Relaxed structures from a DFT study of In on Ga's site at the threading screw (c-type) dislocation in GaN (P63mc)

They can include metastable forms and reference structures, such as a clean host or a free molecule. Learned potentials proposed many of the starting structures, and made any amorphous part.

The defect in the dipole's cell (Ga335InN336), relaxed in r2SCAN:
672
Lattice="17.5781 -19.2567 2.5678 20.6375 19.2567 -2.5087 0 0 10.3674" pbc="T T T"
N 15.397 13.272 -1.391
N 16.975 10.523 -1.34
N 23.315 10.564 -1.302
N 24.897 13.329 -1.29
N 20.142 10.551 -1.242
N 18.552 13.31 -1.187
N 21.724 13.324 -1.159
N 23.295 16.093 -0.989
Ga 13.75 8.692 -0.921
Ga 26.522 8.731 -0.884
N 20.123 16.084 -0.944
Ga 15.354 11.434 -0.8
Ga 15.344 5.945 -0.66
Ga 24.92 5.991 -0.673
Ga 16.944 8.695 -0.684
Ga 23.329 8.73 -0.665
Ga 24.926 11.478 -0.73
Ga 20.136 8.716 -0.597
Ga 18.538 11.457 -0.618
Ga 21.732 11.471 -0.596
Ga 16.939 14.205 -0.573
Ga 18.541 5.96 -0.509
Ga 21.731 5.979 -0.51
Ga 20.13 14.212 -0.458
Ga 23.323 14.222 -0.508
N 4.247 3.239 -0.251
Ga 16.952 3.211 -0.328
Ga 20.141 3.225 -0.277
Ga 23.321 3.246 -0.34
Ga 18.527 16.956 -0.235
Ga 21.708 16.965 -0.222
Ga 12.196 0.46 0.018
Ga 15.383 0.466 -0.01
Ga 18.565 0.47 0.003
Ga 21.733 0.484 0.013
Ga 24.872 0.518 -0.007
N 32.805 3.211 0.013
N 7.494 3.228 0.057
N 9.262 0.387 0.233
Ga 2.631 2.288 0.233
Ga 23.361 -2.263 0.379
Ga 5.827 2.285 0.352
Ga 34.456 2.261 0.392
Ga 13.824 -2.284 0.48
N 9.052 5.947 0.498
N 31.231 5.969 0.482
Ga 26.51 -2.25 0.594
Ga 31.246 2.254 0.67
N 29.575 3.221 0.658
N 10.62 8.7 0.689
N 29.657 8.733 0.739
Ga 24.971 -5.026 0.77
N 8.947 -3.146 0.776
N 10.738 3.211 0.805
N 7.431 -5.924 0.92
Ga 12.243 -5.023 0.908
Ga 10.633 -2.244 0.937
Ga 9.049 2.383 0.87
Ga 7.393 5.03 0.87
Ga 32.871 5.02 0.858
N 28.064 5.971 0.937
N 12.221 5.941 0.968
N 13.793 8.693 1.035
Ga 10.651 -7.769 1.142
Ga 26.56 -7.802 1.07
N 31.487 -3.242 1.128
Ga 8.986 7.776 1.144
N 26.485 8.735 1.071
Ga 28.125 -5.034 1.165
N 15.394 11.434 1.153
N 24.9 11.498 1.225
N 5.814 -3.164 1.316
N 26.474 3.201 1.344
Ga 29.714 5.031 1.323
N 15.371 5.917 1.296
N 24.896 5.967 1.281
N 16.965 8.683 1.27
N 23.311 8.726 1.289
N 18.555 11.463 1.336
Ga 29.739 -7.799 1.436
Ga 9.063 -4.984 1.363
In 29.691 -2.13 1.403
N 13.799 3.134 1.435
Ga 10.582 5.021 1.387
N 18.551 5.931 1.446
N 21.727 5.95 1.444
N 20.138 8.707 1.357
N 21.726 11.482 1.358
N 16.981 14.225 1.382
N 23.31 14.253 1.447
Ga 7.479 -7.769 1.5
N 34.54 -3.171 1.525
Ga 12.163 7.783 1.532
Ga 28.115 7.809 1.55
N 20.14 14.237 1.496
N 16.97 3.164 1.629
N 23.326 3.189 1.617
Ga 13.758 10.531 1.642
Ga 31.345 -5.067 1.683
N 7.162 -0.371 1.663
N 28.219 0.44 1.749
N 20.15 3.179 1.679
Ga 26.523 10.569 1.718
N 18.556 16.996 1.718
N 21.717 17.003 1.732
Ga 5.877 -5.03 1.785
N 4.163 -0.39 1.806
Ga 26.521 5.075 1.822
Ga 15.347 7.779 1.837
Ga 15.376 13.25 1.838
Ga 7.397 -2.253 1.889
N 1.021 -0.409 1.857
N 32.857 -0.371 1.886
N 36.063 -0.41 1.928
N 15.412 0.393 1.946
Ga 28.106 2.353 1.862
Ga 13.751 5.024 1.865
Ga 24.928 7.819 1.851
Ga 16.953 10.522 1.892
Ga 23.333 10.563 1.928
Ga 24.93 13.32 1.938
N 12.25 0.288 1.974
N 18.587 0.418 1.959
N 21.771 0.427 1.97
N 24.968 0.425 1.956
Ga 18.545 7.788 1.997
Ga 21.737 7.807 2.002
Ga 20.141 10.547 1.988
Ga 18.545 13.286 2.042
N 29.519 -0.136 2.143
Ga 12.229 2.217 2.051
Ga 16.949 5.039 2.096
Ga 23.334 5.065 2.087
Ga 21.735 13.303 2.07
Ga 4.25 -2.279 2.189
Ga 32.92 -2.302 2.16
N 2.619 2.351 2.189
Ga 20.144 5.051 2.163
Ga 23.324 16.058 2.239
N 15.394 -16.03 2.311
N 18.609 -16.023 2.252
N 17.016 -2.338 2.276
N 20.208 -2.326 2.259
N 23.415 -2.318 2.339
Ga 8.805 0.343 2.308
Ga 15.379 2.286 2.315
Ga 24.932 2.324 2.288
N 5.804 2.379 2.302
Ga 20.133 16.041 2.285
N 13.836 -2.362 2.432
Ga 18.561 2.299 2.396
Ga 21.747 2.311 2.396
N 34.445 2.345 2.352
N 17 -13.29 2.504
N 20.211 -13.285 2.509
N 18.614 -5.072 2.481
N 21.814 -5.062 2.527
N 18.608 -10.549 2.604
N 17.011 -7.813 2.628
N 20.214 -7.807 2.612
N 15.419 -5.081 2.582
N 26.664 -2.32 2.578
Ga 2.6 0.462 2.591
Ga 5.716 0.473 2.584
N 13.789 -13.292 2.659
N 23.425 -13.291 2.688
N 15.403 -10.553 2.685
N 21.816 -10.547 2.68
N 23.416 -7.8 2.748
N 25.016 -5.046 2.727
Ga 17.004 -0.454 2.698
Ga 20.181 -0.445 2.701
Ga 23.368 -0.429 2.729
Ga 34.476 0.442 2.696
Ga 37.653 0.453 2.671
Ga 31.367 0.59 2.722
N 31.242 2.466 2.658
Ga 17.014 -16.975 2.805
N 13.813 -7.816 2.795
Ga 13.845 -0.46 2.751
Ga 26.571 -0.41 2.75
N 8.964 2.269 2.826
N 7.422 5.058 2.823
N 32.854 5.093 2.813
N 25.017 -10.553 2.911
N 12.201 -10.537 2.912
N 12.232 -5.091 2.86
N 10.679 -2.422 2.897
N 26.605 -7.8 3.027
Ga 18.616 -3.202 2.975
Ga 21.805 -3.19 3.01
Ga 4.202 3.211 2.975
Ga 15.417 -14.228 3.129
Ga 18.607 -14.222 3.06
Ga 21.793 -14.221 3.146
N 10.61 -7.77 3.099
N 28.211 -5.052 3.131
Ga 15.443 -3.211 3.065
Ga 10.716 -0.536 3.105
N 9.032 7.763 3.102
Ga 17.016 -11.472 3.237
Ga 20.202 -11.466 3.238
Ga 17.028 -5.962 3.201
Ga 20.21 -5.952 3.177
Ga 25.016 -3.161 3.176
Ga 32.888 3.217 3.24
Ga 15.431 -8.72 3.341
Ga 18.615 -8.713 3.254
Ga 21.799 -8.707 3.317
Ga 23.395 -5.94 3.301
N 9.011 -4.991 3.324
Ga 7.377 3.178 3.269
N 10.627 4.968 3.349
N 29.633 5.046 3.284
Ga 13.828 -11.47 3.39
Ga 23.384 -11.469 3.398
N 29.788 -7.803 3.393
Ga 13.854 -5.974 3.383
Ga 12.302 -3.241 3.363
Ga 24.976 -8.713 3.53
N 7.434 -7.753 3.457
N 12.206 7.748 3.49
N 28.068 7.802 3.506
Ga 12.24 -8.704 3.571
Ga 26.563 -5.949 3.591
N 31.425 -5.088 3.635
N 29.96 -2.439 3.554
N 13.794 10.522 3.598
Ga 10.652 -11.464 3.686
Ga 10.656 -5.933 3.727
N 5.846 -4.98 3.743
Ga 28.231 -3.23 3.724
Ga 8.979 5.922 3.722
Ga 31.293 5.952 3.708
N 26.488 10.568 3.673
N 7.43 -2.171 3.847
N 27.956 2.283 3.817
N 13.796 4.983 3.823
N 26.459 5.055 3.777
N 15.379 7.76 3.792
N 24.895 7.809 3.805
N 16.971 10.53 3.844
N 15.388 13.293 3.79
Ga 9.065 -8.693 3.903
Ga 28.152 -8.717 3.86
Ga 29.635 3.226 3.897
N 18.555 7.777 3.949
Ga 10.573 8.695 3.917
N 20.141 10.552 3.942
N 23.313 10.565 3.882
N 24.897 13.33 3.894
Ga 29.758 -5.973 4.021
Ga 9.08 -3.165 3.98
N 12.242 2.175 3.996
Ga 10.565 3.135 3.997
N 23.305 5.043 4.04
N 21.726 7.796 3.955
Ga 29.704 8.724 3.966
N 18.549 13.312 3.997
N 21.723 13.325 4.025
Ga 7.479 -5.929 4.147
N 33.004 -2.262 4.11
N 4.256 -2.232 4.144
N 16.967 5.01 4.05
N 20.14 5.027 4.116
Ga 29.739 -0.666 4.182
N 24.873 2.29 4.24
Ga 12.154 5.928 4.195
Ga 28.106 5.98 4.166
N 20.119 16.084 4.24
N 23.293 16.093 4.195
N 15.383 2.245 4.269
N 18.558 2.264 4.35
N 21.726 2.277 4.35
Ga 13.751 8.693 4.263
Ga 26.521 8.733 4.3
Ga 31.411 -3.303 4.41
Ga 15.35 11.446 4.381
Ga 5.897 -3.175 4.541
N 2.644 0.501 4.543
N 5.848 0.535 4.516
Ga 15.344 5.946 4.523
Ga 24.918 5.995 4.512
Ga 16.942 8.699 4.499
Ga 23.328 8.731 4.519
Ga 24.926 11.478 4.454
N 34.5 0.486 4.65
N 37.674 0.493 4.625
Ga 26.499 3.27 4.58
Ga 20.135 8.717 4.587
Ga 18.537 11.458 4.566
Ga 21.731 11.471 4.588
Ga 16.937 14.206 4.614
Ga 34.535 -3.231 4.749
N 13.776 -0.509 4.707
N 16.977 -0.491 4.652
N 20.157 -0.482 4.654
N 23.313 -0.476 4.681
N 26.4 -0.473 4.71
N 31.324 0.439 4.672
Ga 13.742 3.197 4.658
Ga 18.54 5.962 4.675
Ga 21.73 5.98 4.674
Ga 20.128 14.212 4.727
Ga 23.322 14.222 4.676
N 17.006 -16.917 4.762
Ga 23.32 3.247 4.844
N 18.6 -3.227 4.93
Ga 7.505 -0.404 4.901
Ga 27.997 0.527 4.941
N 4.248 3.239 4.932
Ga 16.952 3.211 4.856
Ga 20.141 3.225 4.907
Ga 18.52 16.956 4.949
N 18.604 -14.175 5.015
N 15.393 -3.233 5.021
N 21.805 -3.223 4.966
Ga 4.257 -0.449 5.04
Ga 21.705 16.965 4.962
N 15.406 -14.18 5.085
N 21.801 -14.168 5.099
N 20.214 -5.964 5.132
N 25.019 -3.216 5.137
Ga 1.057 -0.461 5.085
Ga 32.901 -0.5 5.089
N 10.464 -0.407 5.086
N 17.007 -11.442 5.191
N 20.209 -11.439 5.191
N 18.611 -8.704 5.207
N 17.007 -5.967 5.155
Ga 36.088 -0.475 5.153
Ga 12.197 0.461 5.202
Ga 15.384 0.466 5.174
Ga 18.566 0.47 5.187
Ga 21.735 0.484 5.198
Ga 24.876 0.518 5.178
N 7.494 3.227 5.24
N 32.819 3.22 5.201
N 13.807 -11.438 5.345
N 15.406 -8.703 5.295
N 21.816 -8.705 5.271
N 13.797 -5.962 5.339
N 23.421 -5.964 5.258
N 12.167 -3.206 5.327
N 23.411 -11.451 5.352
N 9.262 0.387 5.417
Ga 2.632 2.287 5.416
Ga 15.418 -16.06 5.537
Ga 18.602 -16.05 5.48
N 12.2 -8.699 5.528
N 25.016 -8.722 5.486
N 26.619 -5.967 5.548
Ga 17.007 -2.285 5.505
Ga 20.194 -2.279 5.485
Ga 5.827 2.285 5.536
N 10.609 -11.458 5.642
Ga 23.382 -2.264 5.558
Ga 34.463 2.262 5.577
Ga 17.013 -13.302 5.733
Ga 20.194 -13.296 5.738
N 10.591 -5.933 5.686
Ga 18.612 -5.035 5.711
N 28.242 -3.185 5.68
Ga 13.825 -2.284 5.664
N 9.051 5.945 5.682
N 31.232 5.967 5.666
Ga 18.608 -10.544 5.835
N 28.201 -8.732 5.818
Ga 20.206 -7.788 5.842
Ga 15.427 -5.038 5.813
Ga 21.799 -5.03 5.756
Ga 26.56 -2.239 5.794
Ga 31.265 2.243 5.841
N 29.59 3.209 5.844
Ga 13.838 -13.294 5.886
Ga 23.377 -13.304 5.914
Ga 15.426 -10.544 5.915
Ga 21.794 -10.544 5.909
N 9.021 -8.696 5.86
Ga 17.02 -7.791 5.859
N 10.62 8.696 5.873
N 29.657 8.732 5.923
Ga 13.834 -7.79 6.025
Ga 23.391 -7.787 5.976
N 29.8 -5.964 5.976
Ga 24.982 -5.02 5.954
N 8.948 -3.145 5.959
N 10.738 3.21 5.989
Ga 32.874 5.021 6.042
Ga 24.978 -10.558 6.138
Ga 12.24 -10.542 6.14
N 7.431 -5.924 6.104
Ga 12.244 -5.022 6.091
Ga 10.634 -2.243 6.121
Ga 9.049 2.383 6.054
Ga 7.393 5.029 6.053
N 28.067 5.966 6.121
N 12.221 5.939 6.152
N 13.793 8.69 6.218
Ga 10.651 -7.768 6.326
Ga 26.567 -7.792 6.253
N 31.391 -3.172 6.345
Ga 8.985 7.774 6.328
N 26.487 8.733 6.255
N 15.395 11.43 6.333
Ga 28.151 -5.026 6.351
N 24.9 11.497 6.409
Ga 9.064 -4.983 6.547
N 5.814 -3.164 6.5
N 26.495 3.178 6.537
Ga 29.715 5.022 6.505
N 15.372 5.916 6.48
N 24.903 5.958 6.467
N 16.966 8.681 6.453
N 20.139 8.706 6.541
N 23.314 8.723 6.473
N 18.555 11.463 6.519
N 21.726 11.481 6.542
Ga 29.742 -7.797 6.622
N 13.799 3.134 6.619
Ga 10.582 5.02 6.571
N 18.552 5.931 6.629
N 21.729 5.949 6.628
N 16.977 14.225 6.569
N 23.31 14.253 6.631
Ga 7.478 -7.768 6.683
N 34.527 -3.172 6.706
Ga 29.736 -2.222 6.718
Ga 12.163 7.781 6.715
Ga 28.116 7.804 6.733
N 20.139 14.237 6.68
N 7.162 -0.371 6.846
N 16.971 3.163 6.813
N 23.33 3.186 6.801
Ga 13.758 10.528 6.825
Ga 31.333 -5.048 6.86
N 28.227 0.359 6.927
N 20.152 3.179 6.863
Ga 26.524 10.567 6.902
N 18.551 16.995 6.901
N 21.715 17.003 6.916
Ga 5.877 -5.03 6.969
N 1.022 -0.409 7.04
N 4.163 -0.391 6.99
Ga 28.129 2.299 7.039
Ga 13.751 5.024 7.049
Ga 26.53 5.061 7.006
Ga 15.348 7.777 7.02
Ga 24.931 7.814 7.035
Ga 15.376 13.242 7.025
Ga 7.397 -2.253 7.072
N 32.879 -0.373 7.06
N 36.066 -0.411 7.112
N 15.412 0.393 7.13
N 18.586 0.418 7.143
N 24.971 0.416 7.142
Ga 16.954 10.52 7.075
Ga 23.334 10.561 7.112
Ga 24.93 13.319 7.121
N 12.25 0.288 7.157
N 21.771 0.426 7.154
Ga 12.229 2.217 7.235
Ga 18.546 7.787 7.18
Ga 21.738 7.806 7.186
Ga 20.141 10.546 7.172
Ga 18.544 13.286 7.226
Ga 32.912 -2.293 7.336
N 29.514 -0.293 7.258
Ga 16.949 5.039 7.28
Ga 20.145 5.05 7.347
Ga 23.336 5.062 7.27
Ga 21.735 13.303 7.254
N 18.61 -16.023 7.436
Ga 4.25 -2.279 7.372
N 20.205 -2.326 7.441
N 2.618 2.35 7.372
Ga 23.323 16.058 7.422
N 15.399 -16.028 7.494
N 17.015 -2.337 7.459
N 23.405 -2.323 7.517
Ga 8.805 0.342 7.492
Ga 15.38 2.286 7.499
Ga 24.936 2.316 7.471
N 34.446 2.341 7.537
N 5.804 2.379 7.485
Ga 20.13 16.042 7.468
N 13.836 -2.362 7.615
Ga 18.562 2.299 7.579
Ga 21.749 2.309 7.58
N 17.002 -13.289 7.688
N 20.211 -13.286 7.693
N 18.613 -5.072 7.665
N 21.811 -5.065 7.711
N 13.792 -13.289 7.843
N 18.608 -10.549 7.788
N 17.011 -7.813 7.812
N 20.212 -7.808 7.796
N 15.419 -5.081 7.766
N 26.628 -2.338 7.768
Ga 2.6 0.461 7.775
Ga 5.716 0.473 7.768
N 31.236 2.417 7.833
N 23.424 -13.293 7.872
N 15.404 -10.552 7.869
N 21.815 -10.549 7.863
N 23.413 -7.805 7.931
N 25.009 -5.057 7.91
Ga 13.844 -0.46 7.934
Ga 17.004 -0.454 7.881
Ga 20.18 -0.446 7.884
Ga 23.366 -0.433 7.911
Ga 26.569 -0.426 7.942
Ga 34.482 0.44 7.883
Ga 31.375 0.541 7.888
Ga 37.655 0.452 7.855
Ga 17.017 -16.974 7.989
N 13.813 -7.816 7.979
N 12.232 -5.091 8.043
N 8.964 2.269 8.01
N 7.421 5.057 8.007
N 32.848 5.078 7.998
N 25.014 -10.559 8.093
N 12.201 -10.537 8.097
N 10.679 -2.422 8.081
Ga 18.607 -14.222 8.244
N 26.599 -7.813 8.207
Ga 15.443 -3.211 8.248
Ga 18.613 -3.202 8.158
Ga 21.797 -3.191 8.192
Ga 4.201 3.211 8.159
Ga 15.418 -14.228 8.313
Ga 21.792 -14.223 8.329
N 10.61 -7.771 8.283
N 28.199 -5.098 8.298
Ga 10.716 -0.536 8.289
N 9.031 7.761 8.286
Ga 17.016 -11.472 8.421
Ga 20.201 -11.467 8.421
Ga 18.614 -8.714 8.438
Ga 17.027 -5.962 8.385
Ga 20.208 -5.953 8.361
Ga 24.985 -3.174 8.36
Ga 32.876 3.198 8.418
Ga 15.431 -8.72 8.525
Ga 21.796 -8.71 8.501
Ga 23.389 -5.947 8.485
N 9.011 -4.991 8.508
Ga 12.302 -3.241 8.547
Ga 7.377 3.177 8.453
N 10.627 4.967 8.533
N 29.634 5.035 8.466
Ga 13.829 -11.469 8.574
Ga 23.383 -11.472 8.582
N 7.434 -7.754 8.641
N 29.787 -7.81 8.579
Ga 13.853 -5.974 8.567
Ga 24.972 -8.72 8.713
N 29.923 -2.51 8.675
N 12.205 7.747 8.674
N 28.069 7.798 8.69
Ga 12.24 -8.704 8.755
Ga 26.553 -5.968 8.776
N 31.423 -5.111 8.806
Ga 28.158 -3.265 8.834
N 13.793 10.52 8.781
Ga 10.652 -11.466 8.869
Ga 10.656 -5.933 8.91
N 5.845 -4.98 8.927
Ga 8.979 5.921 8.906
Ga 31.291 5.947 8.891
N 26.489 10.566 8.857
Ga 28.15 -8.722 9.044
N 7.429 -2.171 9.031
N 27.96 2.25 8.998
N 13.796 4.982 9.006
N 26.463 5.046 8.96
N 15.379 7.759 8.976
N 24.897 7.806 8.988
Ga 9.064 -8.694 9.087
Ga 29.63 3.215 9.078
N 18.557 7.775 9.133
N 21.727 7.795 9.139
Ga 10.573 8.692 9.1
Ga 29.704 8.722 9.15
Ga 29.749 -5.979 9.206
Ga 9.079 -3.165 9.164
N 12.241 2.174 9.18
Ga 10.564 3.135 9.181
N 16.968 5.009 9.234
N 23.306 5.041 9.223
Ga 7.479 -5.929 9.331
N 32.997 -2.26 9.279
N 4.255 -2.232 9.328
Ga 29.705 -0.711 9.278
N 20.141 5.026 9.3
Ga 28.107 5.976 9.35
N 24.871 2.285 9.421
Ga 12.154 5.927 9.379
N 15.382 2.245 9.453
N 18.558 2.264 9.533
N 21.726 2.276 9.533
Ga 31.423 -3.334 9.561
Ga 5.896 -3.175 9.724
N 2.643 0.501 9.727
N 5.847 0.535 9.7
N 16.976 -0.492 9.836
N 20.155 -0.482 9.838
N 31.291 0.397 9.837
N 34.487 0.481 9.838
N 37.669 0.491 9.809
Ga 13.742 3.197 9.842
Ga 26.501 3.259 9.756
N 17.005 -16.918 9.946
Ga 34.526 -3.229 9.935
N 13.775 -0.51 9.891
N 23.31 -0.478 9.864
N 26.4 -0.476 9.903
N 18.595 -3.228 10.113
N 21.791 -3.225 10.148
Ga 7.505 -0.404 10.085
Ga 28.006 0.517 10.139
N 18.603 -14.176 10.198
N 15.391 -3.233 10.205
Ga 4.256 -0.449 10.224
N 15.404 -14.182 10.268
N 21.8 -14.169 10.282
N 17.005 -5.968 10.339
N 20.21 -5.966 10.315
N 24.975 -3.226 10.318
Ga 1.054 -0.461 10.269
Ga 32.884 -0.504 10.276
Ga 36.082 -0.476 10.337
N 10.463 -0.407 10.27
N 17.006 -11.443 10.375
N 20.208 -11.44 10.374
N 18.609 -8.705 10.391
N 23.412 -5.97 10.442
N 23.408 -11.454 10.536
N 13.804 -11.443 10.529
N 15.405 -8.706 10.479
N 21.813 -8.708 10.455
N 13.796 -5.963 10.523
N 12.166 -3.206 10.51
Ga 15.417 -16.061 10.721
Ga 18.601 -16.051 10.664
N 12.199 -8.701 10.712
N 25.009 -8.73 10.67
N 26.599 -5.988 10.734
Ga 17.004 -2.285 10.689
Ga 20.187 -2.279 10.67
N 10.608 -11.462 10.826
N 28.111 -3.261 10.752
Ga 17.012 -13.303 10.917
Ga 20.194 -13.297 10.922
N 10.591 -5.934 10.87
Ga 18.609 -5.036 10.895
Ga 21.794 -5.031 10.94
Ga 18.607 -10.545 11.018
N 9.021 -8.698 11.043
N 28.197 -8.737 11.002
Ga 17.019 -7.792 11.043
Ga 20.204 -7.789 11.026
Ga 15.426 -5.039 10.996
Ga 13.833 -13.301 11.069
Ga 23.375 -13.306 11.098
Ga 15.424 -10.547 11.098
Ga 21.792 -10.545 11.093
Ga 13.833 -7.791 11.209
Ga 23.388 -7.791 11.16
N 29.788 -5.962 11.165
Ga 24.976 -10.562 11.322
Ga 12.239 -10.544 11.324
